Relaxed surfaces of GeIn8O8 (Fm-3m)

Miller indices refer to the conventional cell with roughly a = 10.6 Å. A slab's termination, or an adsorbate's site, needn't be the most stable one. Unless it was free, the lattice is the bulk crystal's, which may come from another functional.

A (111) slab (2 Ge, 16 In and 16 O atoms), relaxed in PBEsol:
34
Lattice="7.418 0 0 -3.709 6.4242 0 0 0 24.8234" pbc="T T F"
O 3.709 0.094 7.273
O 1.936 3.165 7.273
O 5.482 3.165 7.273
In 3.709 2.141 7.725
In 0 2.345 7.84
In -1.678 5.252 7.84
In 1.678 5.252 7.84
O 0 4.283 8.978
Ge 0 0 9.39
O 3.709 2.141 9.918
In 1.984 1.146 10.952
In 5.434 1.146 10.952
In 3.709 4.133 10.952
In 0 4.283 11.048
O -1.739 3.278 11.614
O 1.739 3.278 11.614
O 0 6.291 11.614
O 1.739 1.004 13.209
O 5.678 1.004 13.209
O 3.709 4.416 13.209
In 0 0 13.776
In 3.709 0.15 13.871
In 1.984 3.137 13.871
In 5.434 3.137 13.871
O 3.709 2.141 14.905
Ge 0 4.283 15.433
O 0 0 15.845
In 0 1.937 16.983
In -2.031 5.455 16.983
In 2.031 5.455 16.983
In 3.709 2.141 17.098
O 1.936 1.118 17.551
O 5.482 1.118 17.551
O 3.709 4.188 17.551

A (111) slab (4 Ge, 32 In and 32 O atoms), relaxed in PBEsol:
68
Lattice="7.418 0 0 0 12.8483 0 0 0 26.4535" pbc="T T F"
Ge 0 0.018 7.567
O 0 8.437 7.989
O 3.709 2.235 8.14
In 3.709 10.711 8.33
In 0 4.249 8.459
In 0 10.458 8.703
In 2.009 1.183 8.835
In 5.409 1.183 8.835
In 1.708 7.495 8.84
In 5.71 7.495 8.84
In 3.709 4.18 8.951
O 2.009 9.612 9.461
O 5.409 9.612 9.461
O 3.709 12.685 9.542
O 1.704 3.384 9.611
O 5.714 3.384 9.611
O 0 6.209 9.558
O 1.997 7.369 11.144
O 5.421 7.369 11.144
O 0 10.822 11.102
O 1.739 1.026 11.195
O 5.679 1.026 11.195
O 3.709 4.455 11.23
In 3.709 0.172 11.634
In 0 6.511 11.648
In 1.739 9.553 11.554
In 5.679 9.553 11.554
In 0 12.83 11.585
In 1.97 3.148 11.706
In 5.448 3.148 11.706
In 3.709 6.432 11.788
O 0 8.533 12.582
O 3.709 2.162 12.733
Ge 3.709 10.691 13.151
Ge 0 4.299 13.303
O 0 12.828 13.72
O 3.709 6.457 13.871
In 0 8.558 14.666
In 1.739 11.842 14.747
In 5.679 11.842 14.747
In 0 1.969 14.82
In 3.709 8.479 14.805
In 3.709 2.16 14.868
In 1.97 5.436 14.899
In 5.448 5.436 14.899
O 0 10.535 15.223
O 1.97 1.115 15.258
O 5.448 1.115 15.258
O 1.712 7.621 15.309
O 5.706 7.621 15.309
O 3.709 4.168 15.352
O 2.005 11.606 16.843
O 5.413 11.606 16.843
O 0 2.305 16.911
O 3.709 8.781 16.896
O 1.7 5.378 16.992
O 5.718 5.378 16.992
In 0 10.81 17.502
In 1.7 0.958 17.619
In 5.718 0.958 17.619
In 2.001 7.495 17.613
In 5.417 7.495 17.613
In 3.709 4.532 17.75
In 3.709 10.741 17.994
In 0 4.278 18.124
O 0 12.755 18.313
O 3.709 6.553 18.464
Ge 3.709 2.123 18.886

A (110) slab (3 Ge, 24 In and 24 O atoms), relaxed in PBEsol:
51
Lattice="7.418 0 0 0 10.4906 0 0 0 25.6836" pbc="T T F"
In 2.086 0 7.066
In 5.332 0 7.066
O 3.709 1.391 7.535
O 3.709 9.1 7.535
In 3.709 2.661 9.104
In 3.709 7.829 9.104
Ge 0 0 9.201
In 0 2.763 9.324
O 1.946 3.708 9.338
O 5.472 3.708 9.338
O 1.946 6.782 9.338
O 5.472 6.782 9.338
In 0 7.728 9.324
In 1.754 5.245 10.805
In 5.664 5.245 10.805
O 3.709 1.398 10.884
O 3.709 9.093 10.884
In 1.976 0 11.077
In 5.442 0 11.077
O 0 3.891 11.242
O 0 6.6 11.242
O 1.727 1.41 12.842
O 5.691 1.41 12.842
In 3.709 2.435 12.842
In 0 2.577 12.842
Ge 3.709 5.245 12.842
In 0 7.914 12.842
In 3.709 8.055 12.842
O 1.727 9.081 12.842
O 5.691 9.081 12.842
O 0 3.891 14.442
O 0 6.6 14.442
In 1.976 0 14.607
In 5.442 0 14.607
O 3.709 1.398 14.799
O 3.709 9.093 14.799
In 1.754 5.245 14.878
In 5.664 5.245 14.878
O 1.946 3.708 16.346
O 5.472 3.708 16.346
O 1.946 6.782 16.346
O 5.472 6.782 16.346
In 0 2.763 16.36
In 0 7.728 16.36
Ge 0 0 16.483
In 3.709 2.661 16.58
In 3.709 7.829 16.58
O 3.709 1.391 18.149
O 3.709 9.1 18.149
In 2.086 0 18.618
In 5.332 0 18.618

A (100) slab (2 Ge, 16 In and 16 O atoms), relaxed in PBEsol:
34
Lattice="7.418 0 0 0 7.418 0 0 0 24.8306" pbc="T T F"
In 3.709 0 6.836
In 0 0 7.43
O 2.117 0 8.407
O 5.301 0 8.407
O 0 1.825 8.534
O 0 5.593 8.534
In 1.729 1.719 9.719
In 5.689 1.719 9.719
In 1.729 5.699 9.719
In 5.689 5.699 9.719
Ge 3.709 3.709 10.001
O 1.984 0 11.184
O 5.434 0 11.184
O 0 2.007 11.263
O 0 5.411 11.263
In 0 0 12.22
In 3.709 0 12.381
In 0 3.709 12.449
In 3.709 3.709 12.61
O 3.709 1.702 13.568
O 1.725 3.709 13.647
O 5.693 3.709 13.647
O 3.709 5.716 13.568
Ge 0 0 14.829
In 1.98 1.99 15.111
In 5.438 1.99 15.111
In 1.98 5.428 15.111
In 5.438 5.428 15.111
O 3.709 1.884 16.297
O 3.709 5.534 16.297
O 1.592 3.709 16.424
O 5.826 3.709 16.424
In 3.709 3.709 17.401
In 0 3.709 17.995

A (331) slab (5 Ge, 40 In and 40 O atoms), relaxed in PBEsol:
85
Lattice="7.418 0 0 3.709 16.1671 0 0 0 27.9482" pbc="T T F"
In 1.616 5.634 7.167
In 5.802 5.634 7.167
O 7.418 7.109 7.313
O 7.418 4.392 7.98
In 7.418 8.719 8.532
O 5.625 9.805 8.454
O 9.21 9.805 8.454
In 3.709 8.769 8.659
Ge 3.709 6.038 9.24
O 3.709 12.788 9.63
In 7.418 3.439 9.756
In 5.375 11.444 9.783
In 9.461 11.444 9.783
In 3.709 3.401 10.045
O 1.763 2.47 10.23
O 5.655 2.47 10.23
O 7.418 7.798 10.521
O 3.709 10.12 10.464
In 3.709 14.486 10.849
In 7.418 14.685 10.945
O 5.435 15.598 10.851
O 9.401 15.598 10.851
In 1.731 6.439 11.065
In 5.687 6.439 11.065
O 7.418 5.068 11.221
Ge 7.418 11.902 11.613
In 1.944 1.239 11.966
In 5.474 1.239 11.966
O 3.709 2.653 12.136
In 7.418 9.208 12.218
In 3.709 9.273 12.345
O 1.968 8.148 12.516
O 5.45 8.148 12.516
O 3.709 0.002 12.639
O 3.709 13.682 12.88
O 1.997 5.428 13.145
O 5.421 5.428 13.145
In 3.709 4.269 13.43
In 7.418 4.426 13.351
In 5.426 12.406 13.44
In 9.41 12.406 13.44
O 3.709 10.971 13.554
Ge 7.418 1.702 13.974
O 7.418 8.6 14.394
In 1.717 7.165 14.508
In 5.701 7.165 14.508
In 7.418 15.302 14.519
In 3.709 15.144 14.597
O 5.706 14.143 14.803
O 9.13 14.143 14.803
O 7.418 5.888 15.069
O 3.709 3.402 15.309
O 5.677 11.423 15.433
O 9.159 11.423 15.433
In 7.418 10.297 15.603
In 3.709 10.363 15.73
O 3.709 0.75 15.812
In 1.944 2.164 15.982
In 5.474 2.164 15.982
Ge 3.709 7.669 16.336
O 3.709 14.503 16.727
In 5.44 13.131 16.883
In 9.396 13.131 16.883
In 3.709 4.886 17.003
O 1.726 3.973 17.097
O 5.692 3.973 17.097
In 7.418 5.085 17.099
O 3.709 11.772 17.427
O 7.418 9.45 17.484
O 1.763 0.933 17.718
O 5.655 0.933 17.718
In 3.709 0.002 17.903
In 5.752 8.127 18.165
In 9.084 8.127 18.165
In 3.709 16.132 18.192
O 7.418 6.782 18.318
Ge 7.418 13.533 18.708
In 7.418 10.802 19.29
In 3.709 10.852 19.416
O 5.501 9.766 19.495
O 9.334 9.766 19.495
O 3.709 15.179 19.968
O 3.709 12.462 20.635
In 5.325 13.937 20.781
In 9.511 13.937 20.781
